Relaxed structures from a DFT study of a free-standing (001) film of 6 cation layers cut from monoclinic (P21/c) HfO2; with 1 NH3 taken up on each face per 26 Å² cell

They can include metastable forms, forms that only their symmetry keeps from distorting, and reference structures, such as a clean host or a free molecule. Many lattices were held, and may come from another functional. Learned potentials proposed many of the starting structures, and made any amorphous part.

A film (6 H, 12 Hf, 2 N and 24 O atoms), relaxed in r2SCAN+rVV10:
44
Lattice="5.0868 0 0 0 5.1829 0 0 0 31.5" pbc="T T F"
H 4.305 4.13 7.006
H 3.124 3.126 7.501
N 3.783 3.826 7.82
O 4.455 1.23 8.221
H 0.529 0 8.402
O 1.148 4.465 8.709
Hf 3.018 0.219 9.144
Hf 0 2.757 9.387
O 1.817 1.836 9.603
O 3.578 3.944 10.48
O 4.065 1.282 10.74
O 0.77 3.435 11.354
Hf 2.484 2.4 11.638
Hf 4.719 4.959 12.092
O 1.372 0.83 12.301
O 3.137 3.838 13.058
O 3.642 1.338 13.286
O 0.347 4.347 13.993
Hf 2.09 0.22 14.241
Hf 4.277 2.802 14.677
O 0.936 1.762 14.916
O 2.714 3.933 15.649
O 3.22 1.251 15.865
O 4.995 3.417 16.603
Hf 1.654 2.377 16.838
Hf 3.847 4.968 17.272
O 0.507 0.824 17.513
O 2.29 3.846 18.232
O 2.797 1.349 18.452
O 4.557 4.368 19.218
Hf 1.223 0.21 19.424
Hf 3.434 2.801 19.873
O 0.089 1.765 20.132
O 1.885 3.921 20.795
O 2.371 1.242 21.018
O 4.117 3.351 21.904
Hf 0.786 2.313 22.101
Hf 3.024 5.029 22.349
O 4.785 0.736 22.722
H 0.733 4.648 23.297
O 1.434 3.945 23.351
N 2.168 1.354 23.689
H 2.843 2.04 24.011
H 1.611 1.089 24.494

A film (6 H, 12 Hf, 2 N and 24 O atoms), relaxed in r2SCAN+rVV10:
44
Lattice="5.0868 0 0 0 5.1829 0 0 0 31.5" pbc="T T F"
H 4.308 4.082 7.013
H 3.076 3.132 7.497
N 3.751 3.818 7.818
H 0.099 0.524 8.21
O 4.485 1.227 8.156
O 1.134 4.437 8.784
Hf 2.895 0.144 9.157
Hf 0.046 2.859 9.406
O 1.803 1.822 9.601
O 3.548 3.931 10.489
O 4.035 1.252 10.711
O 0.744 3.407 11.376
Hf 2.486 2.373 11.634
Hf 4.697 4.964 12.083
O 1.365 0.805 12.288
O 3.123 3.824 13.055
O 3.632 1.328 13.274
O 0.325 4.353 13.998
Hf 2.075 0.205 14.235
Hf 4.267 2.795 14.67
O 0.93 1.76 14.901
O 2.703 3.922 15.645
O 3.21 1.239 15.854
O 4.982 3.401 16.598
Hf 1.645 2.367 16.829
Hf 3.838 4.957 17.264
O 0.501 0.809 17.502
O 2.281 3.833 18.225
O 2.79 1.337 18.444
O 4.548 4.358 19.211
Hf 1.216 0.198 19.416
Hf 3.427 2.789 19.866
O 0.083 1.755 20.123
O 1.878 3.91 20.788
O 2.365 1.231 21.01
O 4.111 3.339 21.897
Hf 0.78 2.302 22.093
Hf 3.019 5.017 22.342
O 4.78 0.724 22.714
O 1.429 3.934 23.343
H 0.728 4.637 23.289
N 2.163 1.343 23.681
H 2.838 2.03 24.001
H 1.606 1.079 24.487

A film (6 H, 12 Hf, 2 N and 24 O atoms), relaxed in r2SCAN+rVV10:
44
Lattice="5.0868 0 0 0 5.1829 0 0 0 32.2" pbc="T T F"
H 3.004 4.636 7.015
H 4.546 4.598 7.624
N 3.578 4.325 7.791
H 3.526 3.298 7.862
O 4.015 1.694 8.823
O 1.143 4.283 9.256
Hf 2.869 0.242 9.718
Hf 0.082 2.801 10.078
O 1.643 1.62 10.445
O 3.557 3.906 10.964
O 4 1.222 11.376
O 0.778 3.467 12.01
Hf 2.495 2.368 12.3
Hf 4.708 4.968 12.716
O 1.316 0.884 13.029
O 3.137 3.861 13.662
O 3.624 1.35 13.942
O 0.342 4.335 14.636
Hf 2.071 0.227 14.905
Hf 4.276 2.812 15.331
O 0.908 1.742 15.611
O 2.709 3.925 16.291
O 3.207 1.251 16.533
O 5 3.444 17.249
Hf 1.648 2.383 17.506
Hf 3.838 4.968 17.936
O 0.481 0.857 18.209
O 2.286 3.856 18.888
O 2.788 1.352 19.128
O 4.562 4.347 19.875
Hf 1.208 0.229 20.096
Hf 3.445 2.786 20.548
O 0.064 1.742 20.845
O 1.865 3.903 21.443
O 2.35 1.242 21.709
O 4.114 3.355 22.584
Hf 0.842 2.428 22.803
Hf 2.911 4.969 23.045
O 4.779 0.724 23.49
H 0.312 0.005 23.794
O 1.474 3.958 23.965
N 2.146 1.362 24.37
H 2.807 2.06 24.69
H 1.625 1.058 25.185
